Monoclinic Cd3SbBrCl2 from first principles

This crystal was derived from Cd3SbBr3 (Pm; itself a constructed crystal) by replacing 66.7% of the Br by Cl in an ordered pattern.

HSE06: hybrid DFT (our DFT code), gave the structure
G0W0@r2SCAN: many-body GW (VASP), at the HSE06 geometry
r2SCAN: meta-GGA DFT (our DFT code), relaxed for itself

Computing times, on virtual CPUs of a shared Intel Xeon server
Method | k-points | One run
HSE06 (our DFT code) | 2×3×2 | 96 s on 1 CPU
r2SCAN (our DFT code) | 4×5×3 | 1.8 min on 1 CPU
SCAN (VASP) | 4×5×3 | not given
TASK (VASP) | 4×5×3 | not given
DD-PBE0 (VASP) | 2×3×2 | not given
G0W0@r2SCAN (VASP) | 2×3×2 | not given
evGW@r2SCAN (VASP) | 1×2×1 | not given
One run is the wall time to compute the 7-atom cell from scratch, at fixed geometry with those k-points, plus any analysis of its bands, orbitals and charges, which differs between methods. One run of DD-PBE0 (VASP) leaves out the run for its permittivity. Semilocal runs correct the energies, forces and stresses of HSE06 (our DFT code) for a coarse k-mesh, and a single run's time leaves them out.

The G0W0@r2SCAN gap is rough, as its basis and k-mesh aren't fully converged. Spin-orbit coupling is left out of the properties listed below, though the crystal holds Sb. The formation energy's elemental references include the Br2 molecule. The HSE06 k-mesh is coarse, which can put its gap about 0.05 eV off.

data_Cd3SbBrCl2
_symmetry_space_group_name_H-M 'Pm'
_symmetry_Int_Tables_number 6
_cell_length_a 7.374
_cell_length_b 4.654
_cell_length_c 7.389
_cell_angle_alpha 90
_cell_angle_beta 97.89
_cell_angle_gamma 90
loop_
_atom_site_label
_atom_site_fract_x
_atom_site_fract_y
_atom_site_fract_z
Br1 0.3374 0 0.8971
Cl1 0.8883 0.5 0.8198
Cl2 0.4302 0.5 0.4775
Cd1 0.0034 0 0.9889
Cd2 0.2506 0 0.5395
Cd3 0.7777 0.5 0.4491
Sb1 0.9151 0 0.3345

At 0 K, HSE06 finds no imaginary vibration at the zone centre.

Property | HSE06 | G0W0@r2SCAN | r2SCAN
Band gap (eV) | 1.23 | 1.65 | 0.89
Formation energy (eV/atom) | −0.783 | n/a | −0.826
Volume per atom (Å³) | 35.88 | n/a | 34.02
Harmonic-mean electron mass (m_e) | n/a | n/a | 0.217

In HSE06 the gap is direct. evGW@r2SCAN tends to overestimate gaps. The self-consistent evGW@r2SCAN in the program VASP gives a band gap of 1.48 eV. PBEsol+D3(BJ) in the program Quantum ESPRESSO disagrees on the band gap, giving 0.39 eV. Local-orbital PBEsol+D3(BJ) in the program GPAW disagrees on the band gap, giving 0.42 eV.